Relaxed point defects in ZnInAsSe (R3m)

Each is one defect in a periodic cell, named by the atoms that it adds and removes. Nearby atoms may have rearranged, and its site needn't be the most stable one. Unless it was free, the lattice is the bulk crystal's, which may come from another functional.

Cr in place of one In atom (As12CrIn11Se12Zn12, charge +3, atomic moments summing to 2 μB), loosely relaxed in r2SCAN+rVV10:
48
Lattice="-8.346 2.4093 -6.7598 -2.0865 -8.4325 -6.7598 -10.4325 1.2046 6.7598" pbc="T T T"
As -10.367 -5.99 -11.114
In -10.474 -3.586 -10.183
Se -4.165 -7.238 -7.556
Se -8.349 0.009 -7.558
Se -14.561 -3.635 -7.492
Se -10.404 -3.602 -7.538
Se -6.282 -3.63 -7.509
Zn -16.659 -4.844 -6.805
Zn -12.448 -4.837 -6.798
Zn -10.433 -1.192 -6.786
Zn -8.357 -4.831 -6.748
As -16.625 -4.822 -4.373
As -4.221 -4.83 -4.357
As -18.742 -1.161 -4.373
As -14.606 -1.206 -4.363
As -10.438 -1.181 -4.356
As -6.288 -1.243 -4.355
As -12.495 2.387 -4.358
As -12.279 -4.962 -4.313
As -8.502 -4.909 -4.26
In -14.543 -6.073 -3.441
In -6.316 -6.073 -3.386
In -16.751 -2.452 -3.386
In -12.543 -2.487 -3.436
In -8.411 -2.434 -3.387
In -4.196 -2.426 -3.422
In -14.682 1.222 -3.435
In -10.42 1.207 -3.404
In -6.25 1.151 -3.421
Cr -10.388 -5.993 -3.271
Se -10.42 -6.02 -0.863
Se -12.528 -2.426 -0.796
Se -4.18 -2.422 -0.785
Se -14.619 1.197 -0.794
Se -10.427 1.204 -0.774
Se -6.228 1.214 -0.776
Se -8.341 -2.363 -0.732
Zn -12.537 -0.017 -0.05
Zn -14.613 -3.638 -0.028
Zn -10.436 -3.582 -0.044
Zn -6.261 -3.615 -0.03
Zn -16.716 0.001 -0.027
Zn -4.155 -0.021 -0.027
Zn -8.325 0.065 -0.034
As -12.538 -0.022 2.37
As -8.347 0.282 2.451
In -10.433 -1.141 3.316
Zn -10.443 1.196 6.727

Cr in place of one In atom (As12CrIn11Se12Zn12, charge +1, atomic moments summing to 2 μB), relaxed in r2SCAN+rVV10:
48
Lattice="-8.346 2.4093 -6.7598 -2.0865 -8.4325 -6.7598 -10.4325 1.2046 6.7598" pbc="T T T"
As -10.374 -5.991 -11.1
In -10.458 -3.568 -10.216
Se -4.156 -7.236 -7.559
Se -8.338 0.012 -7.559
Se -14.567 -3.637 -7.499
Se -10.416 -3.603 -7.548
Se -6.3 -3.642 -7.531
Zn -16.656 -4.859 -6.769
Zn -12.453 -4.847 -6.77
Zn -4.19 -4.831 -6.775
Zn -10.427 -1.193 -6.767
Zn -6.275 -1.221 -6.771
Zn -8.368 -4.836 -6.748
Zn -14.609 -1.209 -6.747
As -12.284 -4.971 -4.3
As -16.637 -4.86 -4.344
As -8.496 -4.905 -4.263
As -4.237 -4.817 -4.347
As -6.287 -1.265 -4.344
As -14.643 -1.231 -4.33
As -10.449 -1.193 -4.347
As -18.779 -1.147 -4.346
As -12.515 2.382 -4.345
In -14.52 -6.056 -3.454
In -12.524 -2.46 -3.477
In -14.648 1.218 -3.475
In -10.395 1.222 -3.464
In -6.233 1.157 -3.457
In -6.301 -6.068 -3.411
In -16.743 -2.448 -3.444
In -8.401 -2.426 -3.411
In -4.179 -2.416 -3.42
Cr -10.375 -5.987 -3.267
Se -10.409 -6.016 -0.856
Se -12.543 -2.427 -0.811
Se -4.176 -2.413 -0.778
Se -14.628 1.185 -0.81
Se -10.43 1.2 -0.801
Se -6.241 1.207 -0.789
Se -8.344 -2.373 -0.739
Zn -10.449 -3.573 -0.012
Zn -12.537 -0.015 -0.05
Zn -4.16 -0.004 -0.005
Zn -0.009 -0.009 -0.003
Zn -8.334 0.06 -0.005
As -12.533 -0.018 2.375
As -8.355 0.279 2.464
In -10.407 -1.124 3.305

Cr in place of one In atom (As12CrIn11Se12Zn12, charge -1, atomic moments summing to 3.3 μB), relaxed in r2SCAN+rVV10:
48
Lattice="-8.346 2.4093 -6.7598 -2.0865 -8.4325 -6.7598 -10.4325 1.2046 6.7598" pbc="T T T"
Zn -10.433 -6.022 -13.469
As -10.402 -6.006 -11.053
In -10.45 -3.565 -10.217
Se -14.606 -3.638 -7.558
Se -10.434 -3.599 -7.566
Se -6.274 -3.626 -7.567
Se -8.343 0.024 -7.552
Se -4.151 -7.238 -7.55
Zn -8.353 -4.83 -6.769
Zn -10.43 -1.197 -6.764
Zn -16.689 -4.844 -6.738
Zn -12.515 -4.818 -6.712
As -8.515 -4.925 -4.353
As -4.23 -4.826 -4.352
As -6.293 -1.258 -4.352
As -14.639 -1.231 -4.358
As -16.617 -4.879 -4.317
As -12.276 -4.897 -4.307
As -10.453 -1.193 -4.343
As -18.787 -1.115 -4.314
As -12.515 2.375 -4.343
In -14.451 -5.997 -3.466
In -6.351 -6.035 -3.478
In -12.551 -2.47 -3.508
In -8.398 -2.496 -3.48
In -16.74 -2.443 -3.487
In -4.163 -2.406 -3.461
In -14.673 1.199 -3.511
In -6.226 1.159 -3.462
In -10.416 1.208 -3.428
Cr -10.365 -5.987 -3.154
Se -12.532 -2.416 -0.816
Se -8.362 -2.411 -0.8
Se -4.182 -2.418 -0.802
Se -14.621 1.192 -0.819
Se -10.433 1.197 -0.784
Se -6.243 1.187 -0.811
Se -10.421 -6.021 -0.662
Zn -14.608 -3.62 -0.017
Zn -10.452 -3.604 0.025
Zn -6.286 -3.638 -0.017
Zn -16.699 -0.003 -0.017
Zn -12.535 -0.008 -0.03
Zn -8.337 -0.012 0.041
Zn -4.163 -0.007 -0.003
As -12.506 0.006 2.399
As -8.29 0.247 2.448
In -10.332 -1.088 3.291

Cr in place of one In atom (As12CrIn11Se12Zn12, charge -3, atomic moments summing to 3.2 μB), relaxed in r2SCAN+rVV10:
48
Lattice="-8.346 2.4093 -6.7598 -2.0865 -8.4325 -6.7598 -10.4325 1.2046 6.7598" pbc="T T T"
As -10.435 -6.028 -11.065
In -10.432 -3.596 -10.194
Se -4.148 -7.242 -7.557
Se -14.61 -3.625 -7.576
Se -8.342 0.016 -7.562
Se -10.436 -3.613 -7.548
Se -6.268 -3.622 -7.546
Zn -16.691 -4.821 -6.751
Zn -10.426 -1.203 -6.769
Zn -20.834 -4.813 -6.741
Zn -12.55 -4.814 -6.725
Zn -8.347 -4.823 -6.676
As -4.18 -4.82 -4.361
As -14.594 -1.204 -4.357
As -6.258 -1.21 -4.358
As -12.335 -4.929 -4.333
As -8.557 -4.939 -4.271
As -16.652 -4.847 -4.32
As -18.777 -1.169 -4.319
As -10.416 -1.215 -4.343
As -12.517 2.421 -4.341
In -14.495 -5.985 -3.482
In -6.343 -5.96 -3.505
In -12.518 -2.503 -3.522
In -8.325 -2.514 -3.502
In -16.689 -2.416 -3.464
In -4.149 -2.399 -3.465
In -14.685 1.245 -3.524
In -10.45 1.19 -3.436
In -6.24 1.196 -3.433
Cr -10.491 -6.052 -3.109
Se -12.512 -2.422 -0.823
Se -8.353 -2.413 -0.813
Se -4.178 -2.415 -0.799
Se -14.61 1.211 -0.826
Se -10.438 1.196 -0.794
Se -6.255 1.194 -0.787
Se -10.413 -6.016 -0.636
Zn -14.592 -3.623 -0.031
Zn -10.428 -3.618 0.01
Zn -6.288 -3.635 -0.02
Zn -16.687 0.011 -0.028
Zn -12.533 -0.011 -0.037
Zn -8.352 -0.035 0.041
Zn -4.162 -0.002 -0.007
As -12.498 0.005 2.397
As -8.347 0.215 2.433
In -10.338 -1.14 3.273

Cr in place of one In atom (As12CrIn11Se12Zn12, charge -2, atomic moments summing to 3.8 μB), relaxed in r2SCAN+rVV10:
48
Lattice="-8.346 2.4093 -6.7598 -2.0865 -8.4325 -6.7598 -10.4325 1.2046 6.7598" pbc="T T T"
Zn -10.403 -6.015 -13.477
As -10.442 -6.033 -11.051
In -10.43 -3.598 -10.2
Se -4.143 -7.24 -7.556
Se -14.61 -3.622 -7.58
Se -10.432 -3.606 -7.554
Se -6.255 -3.613 -7.559
Se -8.339 0.021 -7.559
Zn -10.426 -1.199 -6.762
Zn -16.692 -4.82 -6.741
Zn -12.551 -4.813 -6.718
Zn -8.337 -4.815 -6.691
As -4.18 -4.826 -4.358
As -14.597 -1.205 -4.35
As -6.265 -1.207 -4.354
As -16.647 -4.854 -4.314
As -12.324 -4.946 -4.33
As -8.534 -4.927 -4.294
As -18.779 -1.164 -4.315
As -10.43 -1.219 -4.343
As -12.526 2.41 -4.342
In -14.491 -5.994 -3.487
In -6.34 -5.972 -3.514
In -12.526 -2.518 -3.532
In -8.335 -2.508 -3.513
In -16.692 -2.42 -3.479
In -4.164 -2.407 -3.474
In -14.701 1.245 -3.534
In -10.459 1.184 -3.434
In -6.239 1.198 -3.439
Cr -10.45 -6.029 -3.106
Se -12.509 -2.423 -0.828
Se -8.35 -2.413 -0.819
Se -4.179 -2.415 -0.807
Se -14.608 1.212 -0.831
Se -10.442 1.194 -0.793
Se -6.249 1.196 -0.792
Se -10.418 -6.02 -0.629
Zn -14.588 -3.618 -0.024
Zn -10.426 -3.62 0.018
Zn -6.29 -3.635 -0.008
Zn -16.683 0.014 -0.019
Zn -12.536 -0.014 -0.026
Zn -8.352 -0.035 0.048
Zn -4.16 -0.001 -0.002
As -12.512 -0.003 2.403
As -8.357 0.232 2.437
In -10.343 -1.135 3.269

Cr in place of one In atom (As12CrIn11Se12Zn12, atomic moments summing to 2.7 μB), relaxed in r2SCAN+rVV10:
48
Lattice="-8.346 2.4093 -6.7598 -2.0865 -8.4325 -6.7598 -10.4325 1.2046 6.7598" pbc="T T T"
Zn -10.437 -5.996 -13.487
As -10.385 -5.992 -11.071
In -10.447 -3.56 -10.208
Se -4.162 -7.225 -7.552
Se -10.416 -3.596 -7.554
Se -14.561 -3.648 -7.517
Se -6.3 -3.634 -7.547
Se -8.345 0.047 -7.549
Zn -16.676 -4.819 -6.756
Zn -4.196 -4.817 -6.771
Zn -14.611 -1.231 -6.756
Zn -10.428 -1.189 -6.765
Zn -6.281 -1.207 -6.784
Zn -12.446 -4.859 -6.742
Zn -8.366 -4.854 -6.748
As -6.299 -1.275 -4.358
As -12.26 -4.974 -4.302
As -8.52 -4.96 -4.306
As -16.629 -4.859 -4.335
As -4.231 -4.82 -4.345
As -14.63 -1.247 -4.336
As -10.442 -1.208 -4.346
As -18.785 -1.095 -4.308
As -12.503 2.381 -4.348
In -14.49 -6.02 -3.455
In -12.518 -2.491 -3.48
In -8.4 -2.506 -3.459
In -16.753 -2.436 -3.464
In -6.227 1.148 -3.471
In -14.647 1.209 -3.505
In -10.398 1.204 -3.453
In -6.317 -6.053 -3.435
In -4.175 -2.408 -3.44
Cr -10.373 -6.069 -3.176
Se -12.549 -2.406 -0.803
Se -8.339 -2.407 -0.786
Se -4.18 -2.414 -0.79
Se -14.642 1.213 -0.823
Se -10.443 1.186 -0.808
Se -6.242 1.185 -0.819
Se -10.43 -5.942 -0.716
Zn -10.449 -3.524 0.039
Zn -12.557 0.003 -0.043
Zn -8.34 -0.003 -0.035
Zn -4.166 -0.003 -0.008
As -12.533 0.006 2.384
As -8.321 0.238 2.38
In -10.378 -1.069 3.311
